Relaxed structures from a DFT study of interstitial C inside the layer in free-standing monolayer 2H-MoSe2

They can include metastable forms and reference structures, such as a clean host or a free molecule. Learned potentials proposed many of the starting structures, and made any amorphous part.

A slab (CMo36Se72, charge -2, net moment 2 μB), relaxed in r2SCAN+rVV10:
109
Lattice="19.822 0 0 -9.911 17.1663 0 0 0 19" pbc="T T F"
Se 0.045 1.934 7.847
Se 6.61 1.907 7.846
Se 9.906 1.907 7.845
Se 16.471 1.934 7.846
Se -1.654 4.828 7.778
Se 4.956 4.77 7.843
Se 8.258 4.77 7.848
Se 11.56 4.77 7.843
Se -3.309 7.644 7.848
Se 0.003 7.644 7.848
Se 3.304 7.633 7.846
Se 6.607 7.629 7.848
Se 9.909 7.629 7.848
Se 13.212 7.633 7.845
Se -4.954 10.492 7.841
Se -1.654 10.495 7.845
Se 1.647 10.492 7.841
Se 4.952 10.488 7.846
Se 8.258 10.489 7.843
Se 11.564 10.488 7.846
Se -6.597 13.341 7.848
Se -3.301 13.349 7.845
Se -0.006 13.349 7.845
Se 3.291 13.341 7.848
Se -8.209 16.183 7.779
Se -4.942 16.208 7.848
Se -1.653 16.209 7.841
Se 1.635 16.208 7.848
Se 4.902 16.184 7.778
Se 8.257 16.16 7.847
Se 3.317 1.897 7.851
Se 13.199 1.898 7.851
Se 1.649 4.786 7.851
Se 14.866 4.785 7.851
Se 6.59 13.344 7.852
Se 9.926 13.344 7.851
C 18.168 0.953 9.5
Mo 1.688 2.882 9.5
Mo 4.965 2.868 9.5
Mo 8.259 2.86 9.5
Mo 11.55 2.868 9.5
Mo 14.83 2.881 9.5
Mo -1.654 3.023 9.5
Mo -3.276 5.731 9.5
Mo -0.032 5.732 9.5
Mo 3.314 5.729 9.5
Mo 6.601 5.72 9.5
Mo 9.915 5.719 9.5
Mo 13.202 5.729 9.5
Mo -4.962 8.596 9.5
Mo -1.652 8.593 9.5
Mo 1.654 8.596 9.5
Mo 4.954 8.583 9.5
Mo 8.257 8.589 9.5
Mo 11.563 8.583 9.5
Mo -6.599 11.434 9.5
Mo -3.31 11.442 9.5
Mo 0.003 11.441 9.5
Mo 3.292 11.434 9.5
Mo 6.607 11.431 9.5
Mo 9.908 11.432 9.5
Mo -8.237 14.326 9.5
Mo -4.947 14.3 9.5
Mo -1.654 14.31 9.5
Mo 1.642 14.299 9.5
Mo 4.929 14.328 9.5
Mo 8.258 14.263 9.5
Mo -9.773 17.086 9.5
Mo -6.615 17.136 9.5
Mo 3.308 17.137 9.5
Mo 6.464 17.087 9.5
Mo -3.291 17.163 9.5
Mo -0.015 17.164 9.5
Se 3.317 1.898 11.149
Se 13.199 1.898 11.149
Se 1.649 4.786 11.149
Se 14.866 4.785 11.149
Se 6.59 13.345 11.149
Se 9.925 13.344 11.149
Se 0.045 1.934 11.153
Se 6.61 1.907 11.154
Se 9.906 1.907 11.155
Se 16.471 1.934 11.154
Se -1.654 4.827 11.222
Se 4.956 4.77 11.157
Se 8.258 4.77 11.152
Se 11.56 4.77 11.157
Se -3.309 7.644 11.152
Se 0.003 7.644 11.152
Se 3.304 7.633 11.155
Se 6.607 7.629 11.153
Se 9.909 7.629 11.152
Se 13.212 7.633 11.155
Se -4.954 10.492 11.16
Se -1.653 10.495 11.155
Se 1.647 10.492 11.159
Se 4.952 10.488 11.155
Se 8.257 10.489 11.157
Se 11.563 10.488 11.155
Se -6.597 13.341 11.152
Se -3.301 13.349 11.156
Se -0.006 13.349 11.155
Se 3.291 13.341 11.152
Se -8.209 16.183 11.221
Se -4.942 16.208 11.152
Se -1.653 16.209 11.159
Se 1.635 16.208 11.152
Se 4.902 16.184 11.222
Se 8.257 16.16 11.153

A slab (CMo36Se72, charge -2), relaxed in r2SCAN+rVV10:
109
Lattice="19.822 0 0 -9.911 17.1663 0 0 0 19" pbc="T T F"
Se 3.317 1.899 7.848
Se 6.61 1.909 7.849
Se 9.908 1.907 7.846
Se 16.469 1.928 7.843
Se -1.648 4.827 7.78
Se 1.653 4.784 7.847
Se 4.959 4.771 7.842
Se 8.261 4.771 7.848
Se 11.564 4.773 7.842
Se 14.867 4.787 7.85
Se -3.309 7.646 7.85
Se 0.005 7.643 7.849
Se 3.307 7.631 7.849
Se 6.61 7.63 7.849
Se 9.911 7.63 7.848
Se 13.212 7.634 7.843
Se -4.951 10.494 7.838
Se -1.652 10.495 7.844
Se 1.651 10.495 7.841
Se 4.954 10.488 7.846
Se 8.263 10.49 7.844
Se 11.566 10.487 7.843
Se -3.3 13.35 7.845
Se -0.005 13.349 7.845
Se 3.29 13.34 7.845
Se -8.206 16.186 7.78
Se -4.942 16.209 7.849
Se -1.649 16.21 7.842
Se 1.635 16.206 7.844
Se 4.905 16.183 7.769
Se 8.253 16.158 7.843
Se 0.046 1.933 7.851
Se 13.202 1.893 7.855
Se -6.596 13.338 7.851
Se 6.589 13.347 7.857
Se 9.927 13.343 7.853
C 18.164 0.95 9.499
Mo 1.694 2.887 9.5
Mo 4.958 2.872 9.501
Mo 8.263 2.863 9.501
Mo 11.549 2.874 9.5
Mo 14.836 2.885 9.499
Mo -1.66 3.021 9.499
Mo -3.275 5.727 9.499
Mo -0.019 5.731 9.5
Mo 3.314 5.719 9.501
Mo 6.604 5.72 9.501
Mo 9.919 5.719 9.501
Mo 13.207 5.733 9.5
Mo -4.967 8.603 9.5
Mo -1.649 8.595 9.5
Mo 1.653 8.601 9.5
Mo 4.958 8.587 9.501
Mo 8.26 8.592 9.501
Mo 11.566 8.586 9.501
Mo -6.597 11.424 9.501
Mo -3.307 11.442 9.5
Mo 0.004 11.439 9.5
Mo 3.298 11.436 9.501
Mo 6.61 11.425 9.501
Mo 9.917 11.431 9.501
Mo -8.239 14.331 9.501
Mo -4.945 14.302 9.501
Mo -1.654 14.311 9.501
Mo 1.645 14.302 9.501
Mo 4.921 14.337 9.501
Mo 8.263 14.269 9.501
Mo -9.778 17.078 9.5
Mo -6.61 17.143 9.501
Mo 3.312 17.12 9.5
Mo 6.463 17.082 9.5
Mo -3.29 17.158 9.501
Mo -0.008 17.164 9.5
Se 0.045 1.933 11.148
Se 13.202 1.893 11.144
Se 14.867 4.787 11.149
Se -3.309 7.645 11.15
Se 6.589 13.348 11.145
Se 9.927 13.344 11.149
Se 3.317 1.9 11.153
Se 6.61 1.909 11.153
Se 9.909 1.907 11.155
Se 16.469 1.929 11.155
Se -1.649 4.827 11.218
Se 1.652 4.784 11.154
Se 4.959 4.771 11.16
Se 8.261 4.77 11.153
Se 11.564 4.773 11.158
Se 0.004 7.643 11.151
Se 3.306 7.631 11.153
Se 6.61 7.63 11.153
Se 9.911 7.629 11.154
Se 13.213 7.634 11.157
Se -4.951 10.493 11.163
Se -1.652 10.495 11.156
Se 1.651 10.495 11.16
Se 4.954 10.488 11.156
Se 8.263 10.49 11.159
Se 11.566 10.486 11.158
Se -6.596 13.338 11.151
Se -3.3 13.349 11.156
Se -0.005 13.349 11.156
Se 3.29 13.34 11.156
Se -8.207 16.187 11.221
Se -4.942 16.209 11.152
Se -1.649 16.21 11.159
Se 1.636 16.206 11.156
Se 4.905 16.184 11.231
Se 8.253 16.159 11.158

A slab (CMo36Se72), relaxed in r2SCAN+rVV10:
109
Lattice="19.822 0 0 -9.911 17.1663 0 0 0 19" pbc="T T F"
Se 8.26 15.603 7.292
Se -0.027 1.877 8.347
Se 3.287 1.909 8.317
Se 6.602 1.91 8.303
Se 9.917 1.91 8.303
Se 13.232 1.909 8.317
Se 16.546 1.877 8.347
Se -1.651 4.753 8.328
Se 1.641 4.753 8.318
Se 4.95 4.762 8.305
Se 8.26 4.764 8.3
Se 11.57 4.762 8.305
Se 14.878 4.753 8.318
Se -3.3 7.62 8.305
Se -0.003 7.62 8.305
Se 3.298 7.618 8.298
Se 6.605 7.619 8.292
Se 9.914 7.619 8.292
Se 13.222 7.618 8.298
Se -4.947 10.486 8.289
Se -1.651 10.487 8.293
Se 1.644 10.486 8.289
Se 4.937 10.473 8.273
Se 8.26 10.477 8.267
Se 11.582 10.473 8.273
Se 6.53 13.312 8.256
Se 9.989 13.312 8.257
Se -6.584 13.358 8.272
Se -3.299 13.356 8.291
Se -0.003 13.356 8.291
Se 3.281 13.358 8.272
Se -4.97 16.224 8.3
Se -1.651 16.219 8.296
Se 1.668 16.224 8.3
Se -8.318 16.251 8.318
Se 5.015 16.251 8.318
C 8.26 16.43 8.926
Mo 8.26 14.421 9.797
Mo 4.954 8.581 9.946
Mo 8.26 8.583 9.942
Mo 11.566 8.581 9.946
Mo -6.603 11.447 9.936
Mo -3.301 11.447 9.948
Mo -0.001 11.447 9.948
Mo 3.301 11.447 9.936
Mo 6.596 11.429 9.923
Mo 9.924 11.429 9.923
Mo -8.238 14.312 9.923
Mo -4.953 14.307 9.947
Mo -1.651 14.309 9.95
Mo 1.651 14.308 9.947
Mo 4.935 14.312 9.924
Mo 3.292 0.002 9.969
Mo 6.605 0.001 9.955
Mo 9.914 0.001 9.955
Mo 13.227 0.002 9.97
Mo 16.561 0.004 10.04
Mo 19.781 0.004 10.04
Mo -1.651 2.865 10.008
Mo 1.644 2.856 9.988
Mo 4.952 2.86 9.966
Mo 8.26 2.86 9.959
Mo 11.568 2.86 9.966
Mo 14.876 2.856 9.988
Mo -3.302 5.723 9.975
Mo -0.001 5.723 9.975
Mo 3.301 5.719 9.964
Mo 6.607 5.719 9.956
Mo 9.913 5.719 9.956
Mo 13.218 5.719 9.964
Mo -4.954 8.583 9.954
Mo -1.651 8.585 9.959
Mo 1.652 8.583 9.954
Se 6.643 13.383 11.509
Se 9.877 13.383 11.509
Se 3.306 1.902 11.631
Se 6.609 1.904 11.617
Se 9.911 1.904 11.617
Se 13.213 1.902 11.631
Se -1.651 4.787 11.645
Se 1.655 4.774 11.632
Se 4.957 4.769 11.619
Se 8.26 4.768 11.614
Se 11.562 4.77 11.62
Se 14.865 4.774 11.632
Se -3.305 7.64 11.62
Se 0.002 7.64 11.62
Se 3.306 7.634 11.611
Se 6.61 7.634 11.605
Se 9.91 7.634 11.605
Se 13.213 7.634 11.611
Se -4.958 10.497 11.602
Se -1.651 10.498 11.609
Se 1.655 10.497 11.602
Se 4.956 10.498 11.593
Se 8.26 10.505 11.587
Se 11.563 10.498 11.593
Se -6.608 13.35 11.598
Se 3.305 13.35 11.598
Se -3.303 13.354 11.606
Se 0.001 13.354 11.606
Se -8.249 16.187 11.632
Se -4.955 16.209 11.612
Se -1.651 16.213 11.61
Se 1.652 16.209 11.612
Se 4.947 16.187 11.632
Se 0.003 1.925 11.676
Se 16.517 1.925 11.677
Se 8.26 16.163 11.708

A slab (CMo36Se72), relaxed in HSE06:
109
Lattice="19.6876 0 0 -9.8438 17.05 0 0 0 19" pbc="T T F"
Se 8.204 15.479 7.305
Se 3.265 1.898 8.329
Se 6.558 1.898 8.316
Se 9.85 1.898 8.316
Se 13.142 1.898 8.328
Se -1.64 4.723 8.341
Se 1.63 4.722 8.331
Se 4.916 4.73 8.318
Se 8.204 4.732 8.313
Se 11.492 4.731 8.318
Se 14.777 4.722 8.331
Se -3.278 7.569 8.319
Se -0.002 7.569 8.319
Se 3.275 7.566 8.311
Se 6.56 7.568 8.306
Se 9.847 7.568 8.306
Se 13.132 7.567 8.311
Se -4.914 10.415 8.302
Se -1.64 10.416 8.307
Se 1.633 10.415 8.302
Se 4.905 10.402 8.287
Se 8.204 10.404 8.279
Se 11.503 10.402 8.287
Se 6.482 13.22 8.268
Se 9.926 13.22 8.268
Se -6.537 13.266 8.285
Se -3.276 13.265 8.304
Se -0.004 13.265 8.304
Se 3.257 13.266 8.284
Se -8.261 16.141 8.328
Se -4.936 16.115 8.312
Se -1.64 16.109 8.309
Se 1.656 16.115 8.312
Se 4.981 16.141 8.327
Se -0.026 1.869 8.358
Se 16.434 1.868 8.358
C 8.204 16.317 8.924
Mo 8.204 14.318 9.804
Mo 8.204 8.525 9.948
Mo -6.559 11.37 9.942
Mo 3.279 11.37 9.942
Mo 6.553 11.353 9.929
Mo 9.854 11.353 9.929
Mo -8.181 14.214 9.928
Mo 4.901 14.214 9.928
Mo 3.269 0.003 9.973
Mo 6.56 0.001 9.96
Mo 9.847 0.001 9.96
Mo 13.139 0.003 9.973
Mo 16.451 0.004 10.039
Mo 19.645 0.004 10.039
Mo -1.64 2.848 10.012
Mo 1.633 2.837 9.992
Mo 4.918 2.841 9.972
Mo 8.204 2.841 9.964
Mo 11.489 2.841 9.971
Mo 14.774 2.837 9.992
Mo -3.279 5.685 9.981
Mo -0.001 5.685 9.981
Mo 3.279 5.681 9.97
Mo 6.562 5.681 9.963
Mo 9.846 5.681 9.962
Mo 13.128 5.681 9.97
Mo -4.921 8.525 9.96
Mo -1.64 8.528 9.965
Mo 1.641 8.526 9.96
Mo 4.92 8.523 9.953
Mo 11.488 8.523 9.953
Mo -3.279 11.37 9.954
Mo -0.001 11.37 9.954
Mo -4.919 14.21 9.952
Mo -1.64 14.212 9.955
Mo 1.639 14.21 9.952
Se 6.597 13.293 11.508
Se 9.81 13.293 11.508
Se 3.284 1.889 11.629
Se 6.564 1.892 11.615
Se 9.844 1.891 11.615
Se 13.124 1.889 11.628
Se 1.644 4.742 11.63
Se 4.924 4.737 11.618
Se 8.204 4.736 11.613
Se 11.484 4.737 11.618
Se 14.764 4.742 11.63
Se -1.64 4.755 11.643
Se -3.283 7.589 11.619
Se 0.003 7.589 11.619
Se 3.284 7.583 11.611
Se 6.565 7.582 11.604
Se 9.842 7.582 11.604
Se 13.124 7.583 11.611
Se -4.924 10.427 11.601
Se -1.64 10.427 11.608
Se 1.644 10.427 11.601
Se 4.923 10.427 11.592
Se 8.204 10.433 11.587
Se 11.484 10.427 11.592
Se -6.563 13.261 11.596
Se -3.281 13.264 11.604
Se 0.001 13.264 11.604
Se 3.283 13.261 11.596
Se -8.195 16.077 11.627
Se -4.922 16.1 11.609
Se -1.64 16.103 11.608
Se 1.642 16.1 11.609
Se 4.915 16.077 11.626
Se 0.002 1.912 11.672
Se 16.405 1.912 11.672
Se 8.204 16.05 11.695

A slab (CMo36Se72, charge +2), relaxed in HSE06:
109
Lattice="19.6876 0 0 -9.8438 17.05 0 0 0 19" pbc="T T F"
Se 0.05 1.898 7.846
Se 3.325 1.889 7.849
Se 6.576 1.902 7.842
Se 9.816 1.907 7.843
Se 13.052 1.91 7.844
Se 16.293 1.962 7.815
Se -1.652 4.71 7.84
Se 1.65 4.726 7.847
Se 4.927 4.746 7.847
Se 8.192 4.756 7.845
Se 11.454 4.759 7.844
Se 14.724 4.76 7.846
Se -3.284 7.558 7.849
Se 3.285 7.578 7.847
Se 6.56 7.595 7.845
Se 9.831 7.598 7.845
Se 13.111 7.591 7.845
Se -4.909 10.403 7.846
Se -1.632 10.398 7.847
Se 1.645 10.408 7.848
Se 4.924 10.428 7.847
Se 11.488 10.425 7.844
Se -3.257 13.24 7.843
Se 0.004 13.246 7.845
Se 6.557 13.288 7.847
Se -8.036 16.058 7.771
Se -4.85 16.087 7.841
Se -1.63 16.094 7.841
Se 1.594 16.1 7.839
Se 4.818 16.117 7.809
Se 0.001 7.552 7.852
Se 8.203 10.442 7.854
Se -6.524 13.238 7.852
Se 3.278 13.266 7.857
Se 9.871 13.275 7.85
Se 8.223 16.141 7.897
Mo 6.597 0.003 9.499
Mo 9.826 0.007 9.499
Mo 13.054 0.01 9.5
Mo 16.203 0.043 9.502
C 18.136 0.453 9.502
Mo 1.679 2.831 9.5
Mo 4.943 2.847 9.499
Mo 17.983 2.832 9.501
Mo 8.193 2.859 9.499
Mo 11.441 2.864 9.499
Mo 14.685 2.866 9.5
Mo -0.01 5.646 9.5
Mo 3.283 5.684 9.499
Mo 6.559 5.702 9.499
Mo 9.826 5.706 9.499
Mo 13.095 5.703 9.5
Mo 16.397 5.66 9.5
Mo -1.64 8.502 9.499
Mo 1.643 8.511 9.5
Mo 4.923 8.536 9.5
Mo 8.196 8.545 9.5
Mo 11.474 8.539 9.5
Mo 14.764 8.512 9.499
Mo -6.549 11.348 9.5
Mo -3.269 11.349 9.499
Mo 0.006 11.352 9.499
Mo 3.285 11.365 9.5
Mo 6.555 11.396 9.501
Mo 9.859 11.387 9.5
Mo -8.154 14.224 9.5
Mo -4.882 14.195 9.499
Mo -1.629 14.198 9.499
Mo 1.629 14.212 9.5
Mo 8.215 14.195 9.501
Mo 4.916 14.254 9.501
Mo -9.545 16.948 9.5
Mo -6.48 17.028 9.499
Se 3.326 1.889 11.15
Se 0.001 7.552 11.147
Se 8.203 10.441 11.147
Se -6.523 13.238 11.147
Se 3.277 13.266 11.144
Se 8.224 16.141 11.106
Se 0.052 1.898 11.155
Se 6.576 1.902 11.155
Se 9.816 1.907 11.155
Se 13.051 1.91 11.156
Se 16.293 1.963 11.187
Se -1.652 4.711 11.161
Se 1.65 4.726 11.152
Se 4.928 4.746 11.151
Se 8.192 4.756 11.153
Se 11.454 4.759 11.155
Se 14.723 4.76 11.154
Se -3.284 7.559 11.15
Se 3.285 7.577 11.152
Se 6.56 7.594 11.154
Se 9.831 7.598 11.154
Se 13.111 7.591 11.154
Se -4.909 10.403 11.153
Se -1.632 10.398 11.151
Se 1.645 10.408 11.152
Se 4.924 10.428 11.154
Se 11.489 10.424 11.155
Se -3.257 13.24 11.155
Se 0.003 13.246 11.154
Se 6.557 13.288 11.155
Se 9.872 13.275 11.151
Se -8.035 16.058 11.229
Se -4.849 16.087 11.157
Se -1.631 16.094 11.157
Se 1.593 16.101 11.16
Se 4.817 16.117 11.193

A slab (CMo36Se72, charge +1, net moment 1 μB), relaxed in HSE06:
109
Lattice="19.6876 0 0 -9.8438 17.05 0 0 0 19" pbc="T T F"
Se 6.567 1.895 7.846
Se 9.841 1.895 7.847
Se 8.204 4.735 7.848
Se -1.641 4.809 7.789
Se 3.285 7.58 7.847
Se 6.562 7.578 7.848
Se 9.845 7.578 7.848
Se 13.123 7.581 7.847
Se -4.915 10.422 7.845
Se -1.64 10.424 7.845
Se 1.636 10.422 7.846
Se 4.922 10.416 7.847
Se 11.487 10.416 7.846
Se -6.546 13.245 7.85
Se -3.276 13.258 7.845
Se -0.003 13.259 7.845
Se -8.137 16.065 7.788
Se -1.639 16.096 7.845
Se 4.86 16.067 7.789
Se 0.042 1.917 7.863
Se 3.297 1.884 7.851
Se 13.112 1.885 7.852
Se 16.368 1.917 7.864
Se 4.926 4.738 7.851
Se 11.482 4.738 7.852
Se 1.64 4.752 7.851
Se 14.767 4.753 7.852
Se -3.287 7.598 7.85
Se 0.006 7.597 7.851
Se 8.204 10.416 7.852
Se 3.268 13.246 7.851
Se 6.549 13.254 7.851
Se 9.861 13.253 7.851
Se -4.9 16.097 7.85
Se 1.621 16.097 7.85
Se 8.206 16.056 7.864
Mo 6.577 0.001 9.5
Mo 9.831 0.001 9.5
C 18.051 0.946 9.5
Mo 4.931 2.838 9.5
Mo 8.204 2.84 9.5
Mo 11.477 2.838 9.5
Mo 1.68 2.863 9.5
Mo 14.729 2.863 9.501
Mo -1.638 3.01 9.5
Mo -3.263 5.705 9.5
Mo -0.017 5.704 9.5
Mo 3.283 5.691 9.5
Mo 6.568 5.686 9.5
Mo 9.84 5.686 9.5
Mo 13.124 5.692 9.5
Mo -4.929 8.536 9.5
Mo -1.64 8.537 9.5
Mo 1.65 8.535 9.5
Mo 4.921 8.526 9.5
Mo 8.204 8.52 9.5
Mo 11.486 8.526 9.5
Mo -6.556 11.354 9.5
Mo -3.275 11.369 9.5
Mo -0.004 11.369 9.501
Mo 3.277 11.354 9.501
Mo 6.557 11.362 9.5
Mo 9.851 11.361 9.5
Mo -8.174 14.212 9.5
Mo -4.909 14.201 9.5
Mo -1.639 14.202 9.5
Mo 1.63 14.202 9.501
Mo 4.896 14.213 9.5
Mo 8.205 14.165 9.5
Mo -9.694 16.965 9.5
Mo -6.551 17.023 9.5
Mo 3.272 17.024 9.5
Mo 6.419 16.965 9.5
Se 0.042 1.917 11.137
Se 3.297 1.884 11.149
Se 13.112 1.885 11.149
Se 16.368 1.917 11.136
Se 4.926 4.737 11.149
Se 11.482 4.738 11.149
Se 1.64 4.752 11.149
Se 14.767 4.753 11.149
Se 8.204 10.416 11.149
Se 6.549 13.254 11.149
Se 9.861 13.253 11.149
Se 8.206 16.056 11.136
Se 6.567 1.895 11.154
Se 9.841 1.895 11.154
Se 8.204 4.735 11.153
Se -1.64 4.809 11.212
Se -3.287 7.598 11.151
Se 0.006 7.597 11.15
Se 3.285 7.58 11.154
Se 6.562 7.578 11.153
Se 9.845 7.578 11.153
Se 13.123 7.581 11.154
Se -4.916 10.422 11.155
Se -1.64 10.424 11.156
Se 1.636 10.422 11.155
Se 4.922 10.416 11.154
Se 11.487 10.416 11.154
Se -6.546 13.245 11.15
Se 3.268 13.247 11.151
Se -3.276 13.258 11.156
Se -0.003 13.259 11.156
Se -8.137 16.065 11.212
Se -4.9 16.097 11.15
Se -1.64 16.096 11.155
Se 1.621 16.098 11.151
Se 4.86 16.067 11.211

A slab (CMo36Se72, charge +1, net moment 1 μB), relaxed in HSE06:
109
Lattice="19.6876 0 0 -9.8438 17.05 0 0 0 19" pbc="T T F"
Se 0.072 1.912 7.846
Se 6.579 1.898 7.845
Se 9.828 1.899 7.846
Se 13.079 1.893 7.849
Se 16.324 1.925 7.841
Se -1.642 4.735 7.821
Se 1.655 4.741 7.85
Se 4.933 4.744 7.85
Se 8.202 4.749 7.847
Se 11.471 4.747 7.849
Se 14.747 4.747 7.849
Se 3.29 7.582 7.848
Se 6.567 7.591 7.848
Se 9.839 7.591 7.848
Se 13.117 7.585 7.847
Se -4.914 10.406 7.847
Se -1.637 10.403 7.847
Se 1.639 10.407 7.848
Se 4.925 10.426 7.848
Se 11.485 10.426 7.848
Se -3.267 13.243 7.845
Se -0.006 13.245 7.846
Se -8.078 16.065 7.781
Se -4.871 16.09 7.846
Se -1.637 16.092 7.844
Se 1.598 16.093 7.845
Se 4.814 16.076 7.789
Se 3.325 1.889 7.85
Se -3.282 7.565 7.851
Se 0.003 7.563 7.852
Se 8.205 10.44 7.852
Se -6.535 13.243 7.852
Se 3.263 13.248 7.852
Se 6.555 13.286 7.854
Se 9.858 13.284 7.855
Se 8.208 16.15 7.885
Mo 6.587 0 9.5
Mo 9.825 0.001 9.5
C 18.073 0.667 9.5
Mo 1.694 2.849 9.5
Mo 4.947 2.845 9.5
Mo 11.458 2.848 9.5
Mo -1.649 2.884 9.5
Mo 8.203 2.852 9.5
Mo 14.706 2.856 9.5
Mo -0.008 5.663 9.5
Mo 3.291 5.691 9.5
Mo 6.568 5.697 9.5
Mo 9.837 5.698 9.5
Mo 13.112 5.695 9.5
Mo 16.413 5.667 9.5
Mo -1.639 8.511 9.5
Mo 1.645 8.516 9.5
Mo 4.928 8.534 9.5
Mo 8.203 8.541 9.5
Mo 11.479 8.535 9.5
Mo 14.764 8.516 9.5
Mo -6.552 11.353 9.5
Mo -3.274 11.352 9.5
Mo -0.001 11.353 9.5
Mo 3.277 11.357 9.5
Mo 6.558 11.388 9.5
Mo 9.852 11.387 9.5
Mo -8.163 14.222 9.5
Mo -4.894 14.196 9.5
Mo -1.637 14.197 9.5
Mo 1.622 14.2 9.5
Mo 4.893 14.227 9.5
Mo 8.206 14.228 9.5
Mo -9.61 16.965 9.5
Mo -6.507 17.029 9.5
Mo 3.231 17.036 9.5
Mo 6.352 16.991 9.5
Se 3.325 1.889 11.15
Se -3.282 7.565 11.149
Se 0.003 7.563 11.148
Se 8.205 10.44 11.147
Se -6.535 13.243 11.148
Se 3.263 13.248 11.148
Se 6.555 13.286 11.146
Se 9.858 13.284 11.145
Se 8.208 16.15 11.115
Se 0.072 1.912 11.154
Se 6.579 1.898 11.154
Se 9.828 1.899 11.154
Se 13.079 1.893 11.151
Se 16.325 1.925 11.16
Se -1.642 4.735 11.179
Se 1.655 4.741 11.15
Se 4.933 4.744 11.15
Se 8.202 4.749 11.152
Se 11.471 4.747 11.151
Se 14.747 4.747 11.151
Se 3.29 7.582 11.152
Se 6.567 7.591 11.152
Se 9.839 7.591 11.152
Se 13.117 7.585 11.153
Se -4.914 10.406 11.153
Se -1.637 10.403 11.152
Se 1.639 10.407 11.152
Se 4.925 10.426 11.152
Se 11.485 10.426 11.152
Se -3.267 13.243 11.155
Se -0.006 13.245 11.154
Se -8.079 16.065 11.219
Se -4.871 16.09 11.154
Se -1.637 16.092 11.156
Se 1.598 16.092 11.155
Se 4.814 16.076 11.211

A slab (CMo36Se72), relaxed in HSE06:
109
Lattice="19.6876 0 0 -9.8438 17.05 0 0 0 19" pbc="T T F"
Se 6.57 1.891 7.848
Se 9.839 1.891 7.848
Se 8.205 4.735 7.849
Se -1.639 4.808 7.791
Se 3.285 7.581 7.848
Se 6.565 7.574 7.849
Se 9.844 7.574 7.849
Se 13.124 7.581 7.848
Se -4.917 10.419 7.847
Se -1.639 10.423 7.846
Se 1.639 10.419 7.847
Se 4.92 10.412 7.848
Se 11.489 10.412 7.848
Se -3.274 13.255 7.846
Se -0.004 13.255 7.846
Se -8.137 16.063 7.791
Se -1.639 16.096 7.847
Se 4.858 16.063 7.791
Se 0.041 1.914 7.864
Se 3.298 1.885 7.852
Se 13.112 1.885 7.852
Se 16.369 1.914 7.864
Se 4.925 4.734 7.852
Se 11.485 4.734 7.852
Se 1.644 4.75 7.852
Se 14.766 4.75 7.853
Se -3.284 7.594 7.851
Se 0.005 7.594 7.851
Se 8.205 10.416 7.852
Se -6.546 13.245 7.851
Se 3.268 13.245 7.851
Se 6.55 13.249 7.853
Se 9.859 13.249 7.853
Se -4.902 16.094 7.851
Se 1.623 16.094 7.851
Se 8.205 16.055 7.864
C 18.049 0.945 9.5
Mo 4.934 2.835 9.5
Mo 8.205 2.841 9.5
Mo 11.476 2.835 9.5
Mo 1.678 2.86 9.5
Mo 14.732 2.86 9.5
Mo -1.639 3.007 9.5
Mo -3.266 5.701 9.5
Mo -0.012 5.702 9.5
Mo 3.284 5.692 9.5
Mo 6.566 5.682 9.5
Mo 9.844 5.682 9.5
Mo 13.125 5.692 9.5
Mo -4.926 8.531 9.5
Mo -1.639 8.537 9.5
Mo 1.648 8.531 9.5
Mo 4.925 8.522 9.5
Mo 8.205 8.52 9.5
Mo 11.485 8.522 9.5
Mo -6.556 11.355 9.5
Mo -3.277 11.365 9.5
Mo -0.001 11.365 9.5
Mo 3.278 11.355 9.5
Mo 6.555 11.357 9.5
Mo 9.854 11.357 9.5
Mo -8.176 14.207 9.5
Mo -4.907 14.198 9.5
Mo -1.639 14.203 9.5
Mo 1.629 14.198 9.5
Mo 4.898 14.207 9.5
Mo 8.205 14.165 9.5
Mo -9.697 16.963 9.5
Mo -6.55 17.026 9.5
Mo -3.269 17.048 9.5
Mo -0.009 17.048 9.5
Mo 3.272 17.026 9.5
Mo 6.419 16.963 9.5
Se 0.041 1.914 11.135
Se 3.298 1.885 11.147
Se 13.112 1.885 11.147
Se 16.369 1.914 11.135
Se 4.925 4.734 11.147
Se 11.485 4.734 11.147
Se 1.644 4.75 11.147
Se 14.766 4.75 11.147
Se -3.284 7.594 11.149
Se 0.005 7.594 11.149
Se 8.205 10.416 11.147
Se -6.546 13.245 11.149
Se 3.268 13.245 11.149
Se 6.551 13.249 11.147
Se 9.859 13.249 11.147
Se -4.902 16.094 11.149
Se 1.623 16.094 11.149
Se 8.205 16.055 11.136
Se 6.57 1.892 11.152
Se 9.839 1.892 11.152
Se 8.205 4.735 11.151
Se -1.639 4.808 11.209
Se 3.286 7.58 11.152
Se 6.565 7.574 11.151
Se 9.844 7.574 11.151
Se 13.124 7.581 11.152
Se -4.917 10.419 11.153
Se -1.639 10.423 11.154
Se 1.639 10.419 11.153
Se 4.92 10.412 11.152
Se 11.489 10.412 11.152
Se -3.274 13.255 11.153
Se -0.004 13.255 11.153
Se -8.137 16.063 11.208
Se -1.639 16.097 11.153
Se 4.859 16.063 11.208
